Relaxed structures from a DFT study of W on Se's site in free-standing monolayer 2H-WSe2

They can include metastable forms and reference structures, such as a clean host or a free molecule. Learned potentials proposed many of the starting structures, and made any amorphous part.

A slab (Se71W37, charge +2), relaxed in r2SCAN+rVV10:
108
Lattice="19.7951 0 0 -9.8975 17.143 0 0 0 19" pbc="T T F"
Se 0 1.904 7.705
Se 3.344 1.869 7.878
Se 6.613 1.905 7.946
Se 13.184 1.905 7.946
Se 16.455 1.871 7.881
Se -1.642 4.813 7.882
Se 1.642 4.817 7.878
Se 4.954 4.763 7.935
Se 14.842 4.763 7.937
Se -3.307 7.628 7.947
Se 3.308 7.63 7.945
Se 0 7.671 7.924
Se -6.593 13.319 7.946
Se 6.593 13.319 7.945
Se 9.898 13.327 7.936
Se -8.197 16.168 7.88
Se -4.903 16.163 7.925
Se 4.903 16.163 7.924
Se 8.197 16.169 7.879
Se 9.898 1.907 7.957
Se 8.252 4.763 7.956
Se 11.545 4.763 7.957
Se 6.602 7.62 7.956
Se 9.898 7.618 7.959
Se 13.194 7.619 7.957
Se -4.951 10.473 7.958
Se -1.653 10.486 7.954
Se 1.653 10.486 7.954
Se 4.952 10.474 7.956
Se 8.249 10.471 7.956
Se 11.547 10.471 7.957
Se -3.291 13.324 7.955
Se 0 13.332 7.958
Se 3.291 13.324 7.954
Se -1.638 16.187 7.954
Se 1.638 16.187 7.954
W 0 0.057 9.484
W -1.595 2.825 9.489
W 1.601 2.828 9.481
W 6.603 -0.002 9.612
W 9.898 0.003 9.625
W 13.193 -0.002 9.612
W 4.936 2.853 9.59
W 8.248 2.859 9.623
W 11.548 2.858 9.623
W 14.86 2.852 9.591
W -3.289 5.703 9.591
W 0 5.744 9.555
W 3.29 5.704 9.589
W 6.594 5.71 9.617
W 9.898 5.715 9.626
W 13.202 5.71 9.618
W -1.651 8.574 9.612
W 1.652 8.574 9.611
W 4.951 8.569 9.622
W 8.25 8.569 9.626
W 11.546 8.569 9.626
W 14.845 8.568 9.623
W -3.303 11.425 9.626
W 0 11.428 9.624
W 3.303 11.425 9.625
W 6.601 11.427 9.622
W 9.898 11.433 9.617
W 13.194 11.427 9.623
W -8.252 14.298 9.591
W -4.946 14.281 9.612
W -1.649 14.284 9.625
W 1.649 14.284 9.624
W 4.946 14.281 9.611
W 8.252 14.298 9.589
W -6.571 17.126 9.555
W 6.571 17.126 9.555
W 0.011 1.902 11.15
Se 3.24 1.883 11.221
Se 16.555 1.882 11.221
Se -1.601 4.72 11.222
Se 1.603 4.72 11.219
Se -8.259 16.251 11.222
Se 8.259 16.25 11.219
Se 6.579 1.907 11.274
Se 9.898 1.908 11.292
Se 13.216 1.906 11.275
Se 4.931 4.751 11.266
Se 8.243 4.762 11.289
Se 11.553 4.761 11.29
Se 14.865 4.75 11.268
Se -3.291 7.6 11.275
Se 0.001 7.616 11.266
Se 3.292 7.6 11.274
Se 6.597 7.613 11.289
Se 9.898 7.618 11.295
Se 13.199 7.613 11.29
Se -4.952 10.473 11.292
Se -1.651 10.472 11.289
Se 1.652 10.472 11.288
Se 4.953 10.473 11.291
Se 8.251 10.479 11.289
Se 11.544 10.479 11.29
Se -6.61 13.348 11.275
Se -3.303 13.332 11.289
Se 0 13.332 11.292
Se 3.303 13.332 11.288
Se 6.61 13.348 11.274
Se 9.897 13.353 11.267
Se -4.95 16.19 11.266
Se -1.651 16.193 11.289
Se 1.652 16.192 11.289
Se 4.95 16.19 11.265

A slab (Se71W37, charge +2, net moment 2 μB), relaxed in r2SCAN+rVV10:
108
Lattice="19.7951 0 0 -9.8975 17.143 0 0 0 19" pbc="T T F"
Se 0.009 1.899 7.696
Se 3.36 1.871 7.835
Se 1.638 4.84 7.829
Se -8.189 16.155 7.835
Se 8.174 16.161 7.829
Se 6.61 1.917 7.947
Se 16.519 1.925 7.917
Se -1.656 4.732 7.917
Se 4.961 4.762 7.922
Se -0.011 7.645 7.926
Se 3.304 7.63 7.936
Se 1.648 10.486 7.946
Se -6.603 13.317 7.947
Se 3.29 13.329 7.946
Se 6.591 13.324 7.936
Se 9.904 13.322 7.923
Se -4.903 16.164 7.914
Se 4.92 16.187 7.926
Se 9.907 1.91 7.967
Se 13.202 1.912 7.954
Se 8.255 4.762 7.961
Se 11.551 4.765 7.97
Se 14.847 4.761 7.956
Se -3.303 7.611 7.954
Se 6.604 7.621 7.955
Se 9.904 7.615 7.968
Se 13.196 7.614 7.97
Se -4.949 10.465 7.967
Se -1.658 10.478 7.955
Se 4.952 10.474 7.952
Se 8.249 10.47 7.955
Se 11.55 10.47 7.961
Se -3.294 13.323 7.953
Se 0 13.333 7.957
Se -1.639 16.191 7.953
Se 1.644 16.196 7.955
W 0.006 0.029 9.393
W 1.628 2.837 9.392
W -6.58 17.132 9.536
W 6.597 0.004 9.607
W 9.897 0.001 9.628
W 13.201 0.005 9.615
W 16.496 0.016 9.552
W -1.502 2.772 9.56
W 4.914 2.856 9.578
W 8.248 2.86 9.628
W 11.56 2.861 9.634
W 14.872 2.853 9.61
W -3.283 5.694 9.61
W -0.014 5.706 9.552
W 3.289 5.69 9.568
W 6.593 5.711 9.616
W 9.897 5.712 9.636
W 13.206 5.709 9.635
W -1.652 8.565 9.615
W 1.646 8.573 9.601
W 4.946 8.567 9.617
W 8.252 8.569 9.628
W 11.549 8.573 9.636
W 14.849 8.558 9.634
W -3.301 11.428 9.628
W -0.003 11.424 9.621
W 3.302 11.427 9.617
W 6.601 11.433 9.617
W 9.897 11.435 9.617
W 13.194 11.427 9.628
W -8.265 14.316 9.578
W -4.953 14.285 9.607
W -1.651 14.286 9.622
W 1.652 14.29 9.621
W 4.946 14.288 9.602
W 8.263 14.306 9.569
Se 3.188 1.869 11.234
Se 16.598 1.898 11.238
Se -1.593 4.677 11.238
Se 1.592 4.682 11.181
Se -8.273 16.305 11.235
Se 8.289 16.279 11.181
W 0.441 1.651 11.268
Se 6.562 1.913 11.268
Se 9.901 1.906 11.296
Se 13.227 1.902 11.289
Se 14.873 4.746 11.287
Se 4.92 4.75 11.258
Se 8.236 4.761 11.296
Se 11.553 4.761 11.304
Se -3.282 7.594 11.289
Se 0.003 7.591 11.255
Se 3.283 7.586 11.259
Se 6.591 7.615 11.287
Se 9.897 7.619 11.302
Se 13.2 7.613 11.304
Se -4.948 10.473 11.296
Se -1.649 10.467 11.289
Se 1.651 10.469 11.282
Se 4.951 10.475 11.284
Se 8.247 10.484 11.287
Se 11.542 10.487 11.296
Se -3.308 13.338 11.287
Se 0.002 13.332 11.287
Se 3.306 13.336 11.282
Se -6.624 13.36 11.268
Se 6.618 13.363 11.259
Se 9.893 13.364 11.258
Se -4.958 16.196 11.254
Se -1.658 16.195 11.287
Se 1.657 16.195 11.289
Se 4.975 16.202 11.255

A slab (Se71W37, net moment 2 μB), relaxed in r2SCAN+rVV10:
108
Lattice="19.7951 0 0 -9.8975 17.143 0 0 0 19" pbc="T T F"
Se -0.014 1.901 7.73
Se 3.346 1.867 7.833
Se 1.634 4.813 7.831
Se -8.214 16.158 7.844
Se 6.61 1.906 7.915
Se 9.901 1.906 7.932
Se 13.194 1.907 7.922
Se 16.481 1.903 7.866
Se -1.665 4.784 7.856
Se 4.942 4.759 7.912
Se 8.242 4.761 7.935
Se 11.538 4.761 7.932
Se 14.833 4.765 7.907
Se -3.308 7.627 7.908
Se 3.303 7.62 7.925
Se 6.593 7.617 7.939
Se 9.889 7.617 7.938
Se 13.188 7.619 7.927
Se -0.004 7.655 7.889
Se -4.949 10.472 7.922
Se -1.647 10.484 7.918
Se 1.658 10.484 7.927
Se 4.953 10.476 7.941
Se 8.242 10.473 7.938
Se 11.541 10.471 7.928
Se -6.591 13.315 7.905
Se -3.284 13.323 7.915
Se 0.01 13.334 7.927
Se 3.305 13.332 7.933
Se 6.604 13.334 7.931
Se 9.892 13.327 7.91
Se -4.907 16.162 7.884
Se -1.632 16.187 7.92
Se 1.654 16.191 7.929
Se 4.94 16.186 7.912
Se 8.225 16.185 7.855
W 1.606 2.826 9.42
W 0.025 0.046 9.464
W 16.501 0.014 9.545
W -1.594 2.841 9.494
W -0.022 5.733 9.524
W -6.58 17.116 9.516
W 9.903 0 9.594
W 13.204 0.003 9.588
W 4.929 2.843 9.556
W 8.244 2.853 9.595
W 11.551 2.856 9.597
W 14.861 2.862 9.566
W 3.27 5.69 9.562
W 6.584 5.706 9.595
W 9.891 5.712 9.602
W 13.195 5.713 9.588
W 16.493 5.71 9.557
W -4.949 8.569 9.586
W -1.652 8.574 9.573
W 1.644 8.57 9.58
W 4.942 8.566 9.602
W 8.242 8.569 9.605
W 11.543 8.57 9.597
W -6.598 11.427 9.586
W -3.298 11.426 9.585
W 0.003 11.428 9.59
W 3.302 11.43 9.6
W 6.601 11.435 9.604
W 9.896 11.432 9.592
W -8.245 14.285 9.553
W -4.942 14.276 9.569
W -1.644 14.283 9.587
W 1.656 14.287 9.596
W 4.956 14.293 9.592
W 8.263 14.314 9.571
W -3.294 17.137 9.573
Se 3.208 1.865 11.173
Se 6.57 1.898 11.239
Se 13.224 1.91 11.249
Se 16.576 1.916 11.204
Se -1.622 4.714 11.193
Se 1.558 4.679 11.179
Se 4.912 4.738 11.236
Se 14.861 4.758 11.238
Se -3.292 7.602 11.238
Se -0.009 7.606 11.228
Se 3.276 7.587 11.245
Se -1.65 10.47 11.249
Se -6.603 13.345 11.235
Se -3.3 13.332 11.247
Se 9.904 13.356 11.238
Se -8.259 16.24 11.186
Se -4.953 16.185 11.219
Se 4.974 16.209 11.241
Se 8.298 16.287 11.206
W 0.166 1.912 11.27
Se 9.898 1.904 11.261
Se 8.235 4.755 11.262
Se 11.55 4.761 11.261
Se 6.587 7.608 11.266
Se 9.895 7.618 11.267
Se 13.2 7.616 11.256
Se -4.948 10.474 11.251
Se 1.648 10.469 11.256
Se 4.949 10.476 11.267
Se 8.251 10.482 11.265
Se 11.548 10.482 11.256
Se 0.002 13.332 11.256
Se 3.309 13.34 11.262
Se 6.621 13.363 11.253
Se -1.652 16.19 11.251
Se 1.659 16.195 11.259

A slab (Se71W37, net moment 2 μB), relaxed in r2SCAN+rVV10:
108
Lattice="19.7951 0 0 -9.8975 17.143 0 0 0 19" pbc="T T F"
Se 1.653 4.911 7.731
Se 8.12 16.112 7.731
Se 0.05 1.875 7.827
Se 3.354 1.878 7.836
Se -8.198 16.156 7.836
Se 6.609 1.913 7.927
Se 9.91 1.907 7.938
Se 13.217 1.908 7.929
Se 16.538 1.901 7.903
Se -1.626 4.727 7.903
Se 14.879 4.743 7.942
Se 4.976 4.768 7.872
Se 8.277 4.754 7.915
Se 11.577 4.751 7.937
Se -3.293 7.599 7.929
Se 6.617 7.62 7.884
Se 9.925 7.603 7.915
Se 13.221 7.598 7.937
Se -0.019 7.662 7.883
Se 3.311 7.67 7.859
Se -4.945 10.464 7.938
Se -1.67 10.492 7.922
Se 1.628 10.503 7.89
Se 4.937 10.482 7.875
Se 8.256 10.459 7.884
Se 11.568 10.455 7.915
Se -6.601 13.32 7.927
Se -3.319 13.343 7.942
Se -0.029 13.35 7.924
Se 3.265 13.338 7.89
Se 6.56 13.297 7.859
Se 9.906 13.306 7.872
Se -4.955 16.194 7.942
Se -1.668 16.202 7.942
Se 1.625 16.199 7.922
Se 4.901 16.184 7.883
W 1.76 3.028 9.39
W 9.804 16.961 9.39
W 0.032 5.736 9.516
W 3.306 5.755 9.499
W 1.653 8.593 9.541
W 4.957 8.584 9.54
W 6.591 11.415 9.54
W 4.931 14.272 9.541
W 8.216 14.259 9.499
W 6.595 17.104 9.516
W 3.27 0.016 9.58
W 6.579 0.016 9.605
W 9.888 0.005 9.602
W -1.538 2.792 9.574
W 14.891 2.829 9.589
W 4.931 2.875 9.555
W 8.254 2.863 9.595
W 11.568 2.85 9.603
W -3.253 5.688 9.589
W 6.612 5.721 9.554
W 9.916 5.707 9.589
W 13.225 5.698 9.605
W -4.933 8.556 9.603
W -1.651 8.581 9.58
W 8.259 8.565 9.559
W 11.562 8.559 9.589
W -3.308 11.434 9.602
W -0.011 11.439 9.579
W 3.29 11.434 9.552
W 9.898 11.413 9.554
W 13.194 11.42 9.595
W -4.973 14.294 9.605
W -1.668 14.296 9.604
W 1.635 14.29 9.579
W 11.522 14.292 9.555
W 3.29 17.139 9.58
W 0.484 1.625 10.987
Se 16.601 1.846 11.223
Se 3.226 1.943 11.246
Se 6.57 1.936 11.25
Se -1.547 4.7 11.223
Se 1.667 4.804 11.172
Se 4.935 4.797 11.196
Se 8.246 4.774 11.245
Se 0.019 7.621 11.209
Se 3.306 7.632 11.195
Se 6.598 7.626 11.215
Se 9.899 7.618 11.244
Se 1.652 10.479 11.225
Se 4.946 10.477 11.211
Se 8.241 10.473 11.215
Se 11.535 10.471 11.245
Se -6.64 13.341 11.25
Se 3.298 13.329 11.225
Se 6.59 13.321 11.195
Se 9.86 13.327 11.196
Se -8.318 16.235 11.245
Se 4.956 16.173 11.209
Se 8.22 16.153 11.172
Se 9.903 1.91 11.265
Se 13.233 1.89 11.258
Se 14.897 4.732 11.258
Se 11.565 4.756 11.265
Se -3.268 7.594 11.258
Se 13.21 7.606 11.265
Se -4.951 10.468 11.265
Se -1.647 10.478 11.254
Se -3.319 13.341 11.269
Se -0.006 13.337 11.253
Se -4.984 16.21 11.261
Se -1.666 16.203 11.269
Se 1.648 16.187 11.254

A slab (Se71W37), relaxed in r2SCAN+rVV10:
108
Lattice="19.7951 0 0 -9.8975 17.143 0 0 0 19" pbc="T T F"
Se 1.667 4.933 7.714
Se 8.095 16.083 7.708
Se 0.081 1.86 7.811
Se 3.349 1.889 7.885
Se 6.607 1.918 7.942
Se 9.913 1.911 7.944
Se 13.226 1.908 7.934
Se 16.565 1.89 7.928
Se -1.606 4.707 7.925
Se 11.587 4.75 7.947
Se 4.981 4.772 7.883
Se 8.283 4.755 7.925
Se -3.289 7.592 7.935
Se 6.623 7.621 7.891
Se 9.932 7.601 7.923
Se 13.227 7.592 7.947
Se -0.019 7.671 7.877
Se 3.315 7.68 7.861
Se -4.949 10.463 7.945
Se -1.675 10.494 7.923
Se 1.623 10.508 7.886
Se 4.935 10.481 7.874
Se 8.259 10.456 7.891
Se 11.57 10.454 7.926
Se -6.611 13.328 7.944
Se 3.255 13.335 7.885
Se 6.549 13.286 7.862
Se 9.903 13.306 7.883
Se -0.037 13.352 7.921
Se -8.218 16.178 7.898
Se -4.952 16.195 7.943
Se -1.672 16.207 7.949
Se 1.619 16.2 7.922
Se 4.887 16.176 7.875
Se 14.895 4.733 7.952
Se -3.327 13.345 7.95
W 1.72 3.082 9.408
W 9.702 16.979 9.413
W 0.058 5.752 9.515
W 3.307 5.768 9.504
W 1.65 8.601 9.538
W 4.959 8.59 9.543
W 3.286 11.433 9.55
W 6.585 11.407 9.543
W 4.917 14.267 9.538
W 8.201 14.251 9.505
W 6.588 17.064 9.514
W 3.314 0.009 9.606
W 6.575 0.014 9.617
W 9.888 0.007 9.606
W -1.473 2.758 9.582
W 11.576 2.848 9.61
W 14.906 2.818 9.596
W 4.939 2.892 9.573
W 8.26 2.865 9.604
W -3.236 5.68 9.596
W 6.616 5.725 9.563
W 9.924 5.707 9.598
W 13.239 5.691 9.614
W -4.927 8.553 9.61
W -1.649 8.583 9.58
W 8.264 8.564 9.566
W 11.567 8.556 9.598
W -3.311 11.433 9.607
W -0.015 11.443 9.577
W 9.895 11.413 9.563
W 13.195 11.421 9.605
W -4.975 14.303 9.617
W -1.671 14.298 9.607
W 1.627 14.288 9.577
W 11.505 14.286 9.573
W 3.286 17.135 9.579
W 0.591 1.555 10.963
Se 16.629 1.82 11.214
Se 3.225 1.96 11.236
Se -1.512 4.686 11.219
Se 1.673 4.845 11.193
Se 4.937 4.817 11.208
Se 0.021 7.632 11.211
Se 3.305 7.648 11.196
Se 6.6 7.631 11.221
Se 1.648 10.484 11.223
Se 4.939 10.479 11.215
Se 8.238 10.47 11.222
Se 3.288 13.326 11.224
Se 6.572 13.31 11.196
Se 9.842 13.321 11.21
Se 8.172 16.121 11.2
Se 4.94 16.162 11.211
Se -8.333 16.251 11.224
Se 6.579 1.938 11.261
Se 9.91 1.91 11.272
Se 13.243 1.883 11.261
Se 14.917 4.72 11.265
Se 8.252 4.777 11.254
Se 11.575 4.752 11.272
Se -3.258 7.589 11.261
Se 9.904 7.617 11.253
Se 13.219 7.601 11.273
Se -4.949 10.466 11.272
Se -1.647 10.48 11.255
Se 11.535 10.469 11.254
Se -6.643 13.343 11.261
Se -3.319 13.339 11.273
Se -0.01 13.337 11.254
Se -4.962 16.201 11.292
Se -1.662 16.204 11.274
Se 1.645 16.184 11.254

A slab (Se71W37, net moment 4 μB), relaxed in r2SCAN+rVV10:
108
Lattice="19.7951 0 0 -9.8975 17.143 0 0 0 19" pbc="T T F"
Se 0.01 1.907 7.71
Se 3.357 1.872 7.74
Se 1.652 4.826 7.739
Se 6.61 1.906 7.836
Se 9.902 1.904 7.849
Se 13.193 1.905 7.839
Se 16.478 1.899 7.776
Se -1.657 4.748 7.802
Se 4.962 4.767 7.816
Se 8.256 4.762 7.847
Se 14.845 4.762 7.838
Se -3.303 7.616 7.839
Se -0.007 7.639 7.82
Se 3.308 7.627 7.835
Se 6.604 7.623 7.847
Se -1.653 10.478 7.847
Se 1.65 10.479 7.842
Se 4.952 10.477 7.849
Se -6.601 13.328 7.84
Se -3.298 13.327 7.847
Se -0.001 13.331 7.847
Se 3.296 13.328 7.842
Se 6.599 13.327 7.84
Se 9.899 13.329 7.839
Se -8.262 16.188 7.805
Se -4.935 16.172 7.821
Se -1.646 16.187 7.843
Se 1.645 16.187 7.842
Se 4.937 16.181 7.828
Se 8.236 16.175 7.777
Se 11.549 4.761 7.851
Se 9.902 7.619 7.856
Se 13.197 7.618 7.855
Se -4.951 10.473 7.855
Se 8.25 10.474 7.852
Se 11.548 10.474 7.856
W 1.687 2.878 9.343
W 19.744 0.056 9.426
W 18.17 2.782 9.423
W 3.303 0.003 9.458
W 13.196 -0.001 9.501
W 16.514 0.008 9.462
W 14.865 2.846 9.49
W 4.935 2.862 9.473
W 8.249 2.855 9.511
W 11.553 2.855 9.514
W -3.291 5.704 9.491
W 0.007 5.713 9.456
W 3.298 5.698 9.472
W 6.598 5.712 9.504
W 9.901 5.712 9.518
W 13.201 5.708 9.514
W -4.943 8.564 9.518
W -1.653 8.565 9.503
W 1.646 8.567 9.498
W 4.95 8.57 9.51
W 8.25 8.571 9.518
W 11.549 8.57 9.522
W -6.599 11.433 9.518
W -3.3 11.426 9.516
W 0 11.425 9.511
W 3.299 11.427 9.511
W 6.601 11.431 9.514
W 9.896 11.431 9.515
W -8.251 14.293 9.493
W -4.954 14.283 9.504
W -1.651 14.285 9.511
W 1.651 14.284 9.51
W 4.949 14.282 9.501
W 8.25 14.304 9.491
W -3.304 17.139 9.499
W 0 17.14 9.511
Se 3.228 1.892 11.124
Se 16.564 1.887 11.138
Se -1.603 4.673 11.114
Se 1.606 4.705 11.123
Se 4.97 16.201 11.147
Se -8.299 16.269 11.117
Se 8.267 16.254 11.14
Se 6.573 1.907 11.157
Se 9.899 1.902 11.177
Se 13.219 1.901 11.167
Se 14.867 4.747 11.163
Se 4.936 4.753 11.151
Se 8.243 4.758 11.176
Se 11.553 4.757 11.182
Se -3.286 7.595 11.173
Se -0.001 7.596 11.152
Se 3.291 7.593 11.156
Se 6.595 7.613 11.176
Se 9.898 7.617 11.185
Se 13.203 7.612 11.183
Se -4.948 10.474 11.182
Se -1.648 10.467 11.175
Se 1.65 10.465 11.173
Se 4.948 10.475 11.177
Se 8.248 10.48 11.182
Se 11.546 10.481 11.183
Se -3.304 13.336 11.175
Se 0.001 13.332 11.176
Se 3.303 13.335 11.173
Se -6.611 13.352 11.174
Se 6.608 13.351 11.167
Se 9.897 13.354 11.165
Se -4.967 16.198 11.154
Se -1.657 16.193 11.173
Se 1.655 16.19 11.173
W 0.268 2.054 11.29

A slab (Se71W37, charge +1, net moment 1 μB), relaxed in r2SCAN+rVV10:
108
Lattice="19.7951 0 0 -9.8975 17.143 0 0 0 19" pbc="T T F"
Se 0 1.91 7.7
Se 3.36 1.85 7.83
Se 16.436 1.85 7.83
Se -1.653 4.832 7.83
Se 1.653 4.832 7.829
Se 6.612 1.901 7.936
Se 13.184 1.901 7.936
Se 4.955 4.766 7.923
Se 14.841 4.767 7.923
Se -3.314 7.624 7.945
Se 3.315 7.624 7.944
Se 0 7.673 7.911
Se -8.27 16.197 7.916
Se -4.929 16.163 7.924
Se -1.643 16.184 7.949
Se 1.644 16.184 7.949
Se 4.931 16.163 7.924
Se 8.272 16.198 7.916
Se 9.898 1.904 7.953
Se 8.252 4.764 7.955
Se 11.544 4.764 7.956
Se 6.604 7.624 7.961
Se 9.898 7.623 7.967
Se 13.192 7.624 7.961
Se -4.958 10.479 7.965
Se -1.657 10.487 7.953
Se 1.658 10.487 7.953
Se 4.959 10.479 7.965
Se 8.252 10.478 7.97
Se 11.544 10.478 7.97
Se -6.609 13.334 7.957
Se -3.299 13.325 7.956
Se 0.001 13.331 7.957
Se 3.3 13.325 7.956
Se 6.61 13.335 7.957
Se 9.898 13.331 7.954
W -1.621 2.853 9.391
W 1.622 2.853 9.391
W 0 5.734 9.528
W 9.898 -0.001 9.617
W 0.001 0.152 9.561
W 4.925 2.852 9.567
W 8.244 2.855 9.616
W 11.551 2.855 9.616
W 14.87 2.852 9.567
W -3.28 5.686 9.575
W 3.281 5.686 9.575
W 6.591 5.709 9.614
W 9.898 5.714 9.627
W 13.204 5.709 9.615
W -1.651 8.569 9.603
W 1.652 8.569 9.603
W 4.951 8.568 9.625
W 8.249 8.571 9.634
W 11.547 8.571 9.634
W 14.845 8.568 9.626
W -6.604 11.436 9.632
W -3.303 11.427 9.626
W 0.001 11.425 9.621
W 3.304 11.427 9.626
W 6.605 11.436 9.632
W 9.898 11.436 9.633
W -4.953 14.284 9.614
W -1.651 14.283 9.621
W 1.652 14.283 9.621
W 4.954 14.284 9.614
W 8.266 14.309 9.609
W 11.531 14.308 9.609
W -6.606 17.127 9.551
W -3.304 17.139 9.601
W 3.305 17.139 9.601
W 6.607 17.128 9.552
Se 3.2 1.892 11.176
Se 16.595 1.893 11.177
W 0.001 2.364 11.245
Se -1.566 4.685 11.223
Se 1.566 4.684 11.222
Se 0 7.604 11.247
Se -8.288 16.276 11.238
Se 8.289 16.277 11.238
Se 6.564 1.906 11.258
Se 9.898 1.904 11.282
Se 13.232 1.906 11.258
Se 4.922 4.738 11.252
Se 14.873 4.738 11.252
Se 8.24 4.756 11.284
Se 11.556 4.756 11.284
Se -3.286 7.583 11.264
Se 3.287 7.583 11.264
Se 6.593 7.608 11.291
Se 9.898 7.615 11.299
Se 13.203 7.608 11.292
Se -4.951 10.474 11.294
Se -1.65 10.466 11.283
Se 1.651 10.466 11.283
Se 4.952 10.475 11.294
Se 8.249 10.481 11.3
Se 11.547 10.481 11.3
Se -3.304 13.336 11.287
Se 0.001 13.332 11.286
Se 3.306 13.336 11.287
Se -6.614 13.36 11.284
Se 6.615 13.36 11.284
Se 9.898 13.359 11.287
Se -4.969 16.202 11.255
Se -1.657 16.195 11.279
Se 1.658 16.195 11.279
Se 4.97 16.202 11.255

A slab (Se71W37, charge +1, net moment 1 μB), relaxed in r2SCAN+rVV10:
108
Lattice="19.7951 0 0 -9.8975 17.143 0 0 0 19" pbc="T T F"
Se 0 1.904 7.771
Se 3.346 1.871 7.813
Se 16.451 1.872 7.814
Se -1.644 4.817 7.814
Se 1.645 4.817 7.813
Se -8.197 16.166 7.814
Se 8.198 16.167 7.814
Se 6.612 1.904 7.881
Se 9.898 1.903 7.892
Se 13.184 1.904 7.881
Se 4.954 4.764 7.874
Se 8.252 4.761 7.886
Se 11.544 4.761 7.886
Se 14.842 4.764 7.874
Se -3.305 7.63 7.881
Se 3.306 7.63 7.881
Se 6.601 7.621 7.886
Se 9.898 7.618 7.888
Se 13.195 7.621 7.886
Se 0 7.653 7.879
Se -4.947 10.476 7.892
Se -1.65 10.484 7.893
Se 1.651 10.484 7.893
Se 4.948 10.476 7.892
Se 8.247 10.473 7.886
Se 11.549 10.473 7.886
Se -6.591 13.321 7.881
Se -3.292 13.328 7.893
Se 0.001 13.333 7.899
Se 3.293 13.328 7.893
Se 6.592 13.321 7.881
Se 9.898 13.327 7.874
Se -4.918 16.172 7.88
Se -1.641 16.187 7.893
Se 1.643 16.187 7.893
Se 4.92 16.173 7.88
W 1.688 2.878 9.449
W 4.945 2.851 9.53
W 14.851 2.851 9.53
W 18.108 2.878 9.45
W -3.292 5.712 9.53
W 0 5.722 9.51
W 3.293 5.712 9.53
W 6.599 5.714 9.547
W 13.197 5.714 9.547
W 9.898 11.427 9.547
W -8.245 14.291 9.53
W 8.246 14.291 9.53
W -6.59 17.137 9.51
W 6.592 17.138 9.511
W 9.898 17.099 9.45
W 6.605 0.002 9.552
W 9.898 0.001 9.562
W 13.192 0.002 9.552
W 8.249 2.858 9.555
W 11.548 2.858 9.555
W 9.898 5.714 9.554
W -1.654 8.575 9.552
W 1.655 8.574 9.552
W 4.951 8.57 9.555
W 8.249 8.57 9.554
W 11.547 8.57 9.554
W 14.845 8.57 9.555
W -3.3 11.427 9.561
W 0.001 11.428 9.563
W 3.301 11.427 9.562
W 6.601 11.427 9.555
W 13.195 11.427 9.555
W -4.948 14.279 9.552
W -1.649 14.285 9.563
W 1.651 14.285 9.563
W 4.949 14.279 9.552
W 0.002 1.905 11.027
Se 3.268 1.894 11.185
Se 6.587 1.91 11.213
Se 9.898 1.909 11.223
Se 13.209 1.91 11.213
Se 16.528 1.895 11.186
Se -1.626 4.739 11.186
Se 1.626 4.738 11.185
Se 4.941 4.757 11.198
Se 8.246 4.764 11.219
Se 11.55 4.764 11.219
Se 14.854 4.757 11.199
Se -3.298 7.605 11.213
Se 0 7.611 11.203
Se 3.299 7.605 11.213
Se 6.599 7.615 11.219
Se 9.898 7.618 11.22
Se 13.196 7.615 11.218
Se -4.952 10.473 11.223
Se -1.651 10.472 11.227
Se 1.652 10.472 11.227
Se 4.953 10.473 11.223
Se 8.252 10.477 11.219
Se 11.544 10.477 11.219
Se -6.609 13.34 11.213
Se -3.303 13.333 11.227
Se 0.001 13.333 11.229
Se 3.304 13.333 11.227
Se 6.61 13.34 11.214
Se 9.898 13.342 11.199
Se -8.255 16.222 11.186
Se -4.955 16.193 11.203
Se -1.651 16.193 11.227
Se 1.652 16.193 11.227
Se 4.956 16.194 11.203
Se 8.257 16.222 11.186
